Relaxed surfaces of Zr2GaSb3 (P-4m2)

Miller indices refer to the conventional cell with roughly a = 3.9 Å, c = 8.7 Å. A slab's termination, or an adsorbate's site, needn't be the most stable one. Unless it was free, the lattice is the bulk crystal's, which may come from another functional.

A (111) slab (5 Ga, 15 Sb and 10 Zr atoms), relaxed in PBEsol:
30
Lattice="5.5036 0 0 2.7518 9.092 0 0 0 26.7483" pbc="T T F"
Sb 4.217 2.598 7.621
Zr 1.453 1.85 7.787
Sb 2.806 8.258 7.793
Ga 5.514 8.337 8.137
Sb 6.737 4.929 8.348
Zr 3.997 5.6 8.846
Zr 4.188 0.908 10.091
Sb 1.414 1.925 10.549
Ga 2.732 7.476 10.637
Sb 5.481 7.414 10.721
Sb 4.125 3.802 11.096
Zr 6.883 4.867 11.347
Zr 1.366 0.056 12.747
Sb 4.123 1.059 13.046
Sb 2.746 6.593 13.374
Ga 5.506 6.593 13.374
Sb 1.371 3.036 13.703
Zr 4.118 4.039 14.001
Zr 6.883 8.319 15.401
Sb 1.373 0.293 15.652
Sb 5.481 5.773 16.027
Ga 2.732 5.711 16.112
Sb 4.166 2.17 16.199
Zr 1.436 3.186 16.657
Zr 3.997 7.587 17.903
Sb 6.737 8.258 18.401
Ga 5.514 4.849 18.611
Zr 4.205 2.245 18.961
Sb 2.806 4.929 18.955
Sb 1.465 1.497 19.128

A (001) slab (2 Ga, 6 Sb and 4 Zr atoms), relaxed in PBEsol:
12
Lattice="3.8917 0 0 0 3.8917 0 0 0 30.345" pbc="T T F"
Sb 0 1.946 7.66
Zr 1.946 0 8.578
Ga 0 0 10.872
Sb 1.946 1.946 10.85
Zr 0 1.946 13.085
Sb 1.946 0 14.178
Sb 0 1.946 16.167
Zr 1.946 0 17.26
Ga 0 0 19.473
Sb 1.946 1.946 19.495
Zr 0 1.946 21.767
Sb 1.946 0 22.685

A (101) slab (4 Ga, 12 Sb and 8 Zr atoms), relaxed in PBEsol with the first 10 atoms held:
24
Lattice="3.8917 0 0 0 9.4993 0 0 0 28.239" pbc="T T F"
Ga 0 6.311 11.457
Zr 0 3.456 12.308
Zr 1.946 8.368 12.381
Sb 1.946 5.513 13.232
Sb 1.946 1.67 13.639
Sb 0 8.56 14.6
Ga 0 4.716 15.007
Zr 0 1.862 15.858
Zr 1.946 6.774 15.931
Sb 1.946 3.919 16.782
Sb 0 2.409 7.644
Ga 0 7.853 7.8
Zr 1.946 0.489 8.815
Zr 0 5.065 8.847
Sb 1.946 7.137 9.621
Sb 1.946 3.253 10.051
Sb 0 0.621 11.02
Sb 1.946 0.103 17.194
Sb 0 6.945 18.206
Ga 0 3.083 18.683
Zr 0 0.303 19.367
Zr 1.946 5.118 19.419
Sb 1.946 2.34 20.481
Sb 1.946 7.819 20.555

A (114) slab (6 Ga, 18 Sb and 12 Zr atoms), relaxed in PBEsol:
36
Lattice="5.5036 0 0 0 14.009 0 0 0 27.057" pbc="T T F"
Sb 1.281 2.869 7.742
Zr 4.087 2.839 8.541
Sb 2.866 5.616 9.051
Sb 4.062 0.139 9.271
Ga 0.101 5.317 9.308
Zr 1.316 0.838 10.023
Zr 4.283 7.748 10.418
Sb 1.53 8.545 10.603
Ga 2.734 3.389 10.941
Sb 1.324 12.062 11.024
Sb 5.475 3.244 11.109
Zr 4.066 12.624 11.752
Zr 1.461 5.721 11.903
Sb 2.682 1.122 12.638
Sb 4.074 9.749 12.606
Ga 5.435 0.996 12.736
Sb 4.19 6.295 12.795
Zr 1.315 10.39 13.345
Zr 4.067 3.528 13.712
Sb 1.439 7.624 14.262
Ga 2.683 12.922 14.321
Sb 5.434 12.797 14.419
Sb 1.322 4.17 14.451
Zr 4.213 8.197 15.154
Zr 1.314 1.295 15.305
Sb 2.723 10.675 15.948
Sb 4.076 1.857 16.033
Ga 5.485 10.53 16.116
Sb 4.281 5.373 16.454
Zr 1.531 6.17 16.639
Zr 4.068 13.081 17.034
Ga 2.853 8.602 17.749
Sb 1.31 13.78 17.786
Sb 0.114 8.303 18.006
Zr 1.335 11.079 18.516
Sb 4.033 11.05 19.315

A (114) slab (9 Ga, 27 Sb and 18 Zr atoms), relaxed in PBEsol:
54
Lattice="5.5036 0 0 0 14.009 0 0 0 32.1635" pbc="T T F"
Sb 1.302 2.85 7.714
Zr 4.107 2.819 8.508
Sb 2.873 5.592 9.055
Sb 4.097 0.129 9.27
Ga 0.106 5.312 9.3
Zr 1.347 0.806 10.013
Zr 4.268 7.758 10.402
Sb 1.518 8.562 10.713
Ga 2.774 3.364 10.938
Sb 0.015 3.234 11.065
Sb 1.357 12.014 11.055
Zr 4.098 12.597 11.729
Zr 1.453 5.729 11.88
Sb 2.726 1.087 12.646
Sb 4.064 9.751 12.59
Ga 5.476 1.031 12.705
Sb 4.186 6.292 12.787
Zr 1.32 10.385 13.435
Zr 4.108 3.512 13.632
Sb 1.349 7.554 14.317
Ga 2.701 12.899 14.361
Sb 5.446 12.863 14.388
Sb 1.369 4.2 14.459
Zr 4.101 8.263 15.145
Zr 1.348 1.329 15.281
Sb 4.099 5.433 16.034
Sb 4.099 1.999 16.129
Sb 2.692 10.72 16.082
Ga 5.445 10.72 16.082
Zr 1.348 6.103 16.883
Zr 4.101 13.178 17.018
Sb 1.369 3.232 17.704
Ga 2.701 8.542 17.802
Sb 5.446 8.578 17.775
Sb 1.349 13.887 17.847
Zr 4.108 3.92 18.531
Zr 1.32 11.056 18.729
Sb 4.186 1.14 19.377
Sb 2.726 6.345 19.518
Ga 5.476 6.401 19.458
Sb 4.064 11.69 19.573
Zr 1.453 1.703 20.284
Zr 4.098 8.844 20.435
Sb 0.015 4.198 21.098
Sb 1.357 9.427 21.108
Ga 2.774 4.068 21.225
Sb 1.518 12.879 21.45
Zr 4.268 13.683 21.761
Zr 1.347 6.626 22.151
Ga 0.106 2.12 22.864
Sb 4.097 7.303 22.894
Sb 2.873 1.84 23.108
Zr 4.107 4.613 23.655
Sb 1.302 4.582 24.449

A (110) slab (10 Ga, 30 Sb and 20 Zr atoms), relaxed in PBEsol with the first 16 atoms held:
60
Lattice="8.6655 0 0 0 11.0072 0 0 0 28.7591" pbc="T T F"
Ga 0 0 13.004
Sb 0 2.752 13.004
Ga 0 5.504 13.004
Sb 0 8.255 13.004
Sb 3.34 1.376 14.38
Zr 6.41 1.376 14.38
Zr 2.256 4.128 14.38
Sb 5.326 4.128 14.38
Sb 3.34 6.88 14.38
Zr 6.41 6.88 14.38
Zr 2.256 9.631 14.38
Sb 5.326 9.631 14.38
Sb 0 0 15.755
Ga 0 2.752 15.755
Sb 0 5.504 15.755
Ga 0 8.255 15.755
Sb 0.062 8.159 7.393
Ga 7.536 10.538 7.562
Sb 3.053 1.199 8.704
Sb 5.573 4.285 8.743
Sb 3.303 6.727 8.839
Sb 5.206 9.68 8.949
Zr 6.442 7.028 8.966
Zr 2.198 9.462 8.982
Zr 6.138 1.5 9.064
Zr 2.517 3.958 9.117
Ga 8.632 2.756 10.005
Sb 0.058 5.481 10.068
Sb 8.626 0.019 10.188
Ga 8.658 8.238 10.215
Zr 2.256 1.363 11.606
Zr 6.425 4.153 11.622
Zr 2.262 6.854 11.627
Sb 5.333 6.887 11.639
Sb 3.303 9.608 11.645
Zr 6.397 9.64 11.63
Sb 5.317 1.377 11.736
Sb 3.365 4.121 11.747
Sb 3.356 4.13 17.025
Sb 5.304 6.872 17.012
Zr 2.266 1.388 17.126
Sb 5.362 1.357 17.118
Zr 2.247 6.908 17.14
Sb 3.33 9.642 17.112
Zr 6.4 9.612 17.134
Zr 6.416 4.115 17.162
Ga 0.006 10.995 18.544
Sb 0.042 2.772 18.571
Ga 0.034 5.509 18.746
Sb 8.611 8.234 18.687
Zr 6.169 6.715 19.637
Zr 2.538 4.258 19.702
Zr 6.461 1.211 19.783
Sb 3.458 1.429 19.806
Zr 2.226 9.783 19.783
Sb 5.367 9.473 19.928
Sb 3.101 7.047 20.015
Sb 5.607 3.959 20.06
Ga 1.129 2.302 21.197
Sb 8.61 10.924 21.359

A (112) slab (5 Ga, 15 Sb and 10 Zr atoms), relaxed in PBEsol:
30
Lattice="5.5036 0 0 0 10.2655 0 0 0 25.5497" pbc="T T F"
Sb 1.276 4.286 7.527
Sb 2.837 7.423 7.852
Zr 4.066 4.682 8.22
Ga 0.067 7.253 8.155
Zr 4.218 9.945 8.394
Sb 1.47 0.558 8.523
Sb 4.05 2.308 9.809
Zr 1.308 3.215 10.359
Ga 2.73 5.921 10.399
Sb 5.471 5.88 10.507
Zr 1.436 8.503 10.47
Sb 4.173 9.314 11.106
Sb 1.361 0.808 12.154
Zr 4.106 1.722 12.666
Sb 2.705 4.364 12.775
Ga 5.459 4.364 12.775
Zr 4.106 7.006 12.884
Sb 1.361 7.921 13.396
Sb 4.173 9.681 14.443
Sb 5.471 2.849 15.043
Zr 1.436 0.226 15.08
Ga 2.73 2.808 15.151
Zr 1.308 5.514 15.19
Sb 4.05 6.421 15.741
Sb 1.47 8.17 17.026
Zr 4.218 9.049 17.156
Zr 4.066 4.047 17.33
Ga 0.067 1.475 17.395
Sb 2.837 1.306 17.697
Sb 1.276 4.442 18.023

A (225) slab (10 Ga, 30 Sb and 20 Zr atoms), relaxed in PBEsol:
60
Lattice="5.5036 0 0 2.7518 22.1287 0 0 0 26.6963" pbc="T T F"
Sb 1.284 4.034 7.525
Sb 2.871 7.017 8.214
Zr 4.088 4.208 8.287
Ga 5.605 6.795 8.487
Sb 6.786 13.996 8.734
Zr 4.251 9.445 9.04
Sb 1.504 10.326 9.262
Sb 2.809 17.087 9.394
Zr 4.072 14.36 9.458
Sb 4.068 1.729 9.609
Ga 5.561 16.93 9.648
Zr 1.306 2.586 10.214
Zr 4.208 19.524 10.194
Sb 6.954 20.273 10.169
Ga 2.741 5.221 10.563
Sb 5.487 5.183 10.683
Sb 4.047 11.848 10.784
Zr 1.451 7.78 10.931
Zr 6.807 12.679 11.434
Sb 4.187 8.498 11.661
Sb 4.059 22.086 11.714
Ga 2.715 15.363 11.768
Sb 5.451 15.312 11.867
Zr 6.942 17.888 12.138
Zr 4.052 0.742 12.322
Ga 5.446 3.377 12.739
Sb 2.692 3.383 12.755
Sb 4.17 18.666 12.836
Sb 1.362 10.099 12.944
Zr 4.107 5.992 13.153
Zr 4.107 10.947 13.544
Sb 1.362 6.84 13.753
Sb 2.692 13.555 13.941
Sb 6.921 20.401 13.86
Ga 5.446 13.561 13.958
Zr 4.052 16.197 14.374
Zr 4.19 21.179 14.558
Sb 5.451 1.627 14.829
Ga 2.715 1.576 14.929
Sb 4.187 8.44 15.035
Sb 6.811 16.981 14.982
Zr 1.303 4.259 15.263
Zr 1.451 9.158 15.765
Sb 4.047 5.091 15.912
Sb 5.487 11.755 16.014
Ga 2.741 11.718 16.133
Zr 6.81 14.353 16.482
Sb 4.202 18.794 16.527
Zr 6.96 19.543 16.502
Ga 0.057 0.009 17.048
Sb 4.068 15.21 17.087
Zr 4.072 2.579 17.238
Sb 5.56 21.98 17.302
Sb 1.504 6.613 17.434
Zr 4.251 7.493 17.657
Sb 1.282 2.942 17.963
Ga 5.605 10.143 18.209
Zr 4.088 12.73 18.41
Sb 2.871 9.921 18.482
Sb 6.788 12.904 19.172

A (113) slab (6 Ga, 18 Sb and 12 Zr atoms), relaxed in PBEsol:
36
Lattice="5.5036 0 0 2.7518 11.9684 0 0 0 27.5768" pbc="T T F"
Sb 1.291 3.539 7.647
Zr 4.097 3.638 8.432
Sb 2.853 6.461 8.545
Ga 5.583 6.209 8.854
Sb 4.08 1.061 9.566
Zr 4.24 8.804 9.59
Sb 6.989 9.623 9.78
Zr 1.317 1.9 10.201
Ga 2.746 4.519 10.749
Sb 5.486 4.417 10.917
Zr 6.947 7 11.343
Sb 4.051 11.143 11.408
Sb 4.182 7.649 12.124
Zr 6.812 11.849 12.214
Ga 5.444 2.439 12.835
Sb 2.691 2.518 12.765
Zr 4.116 5.034 13.457
Sb 6.875 9.168 13.484
Sb 1.372 5.858 14.094
Zr 4.115 9.991 14.12
Ga 2.692 0.619 14.742
Sb 5.444 0.54 14.811
Zr 1.309 3.177 15.362
Sb 4.181 7.377 15.454
Sb 4.051 3.883 16.17
Zr 6.946 8.026 16.235
Sb 5.486 10.608 16.66
Ga 2.747 10.509 16.827
Zr 4.07 1.157 17.376
Sb 1.486 5.404 17.796
Sb 1.328 1.996 18.009
Zr 4.24 6.222 17.988
Ga 5.582 8.817 18.724
Sb 2.853 8.567 19.03
Zr 4.097 11.389 19.145
Sb 6.794 11.488 19.931
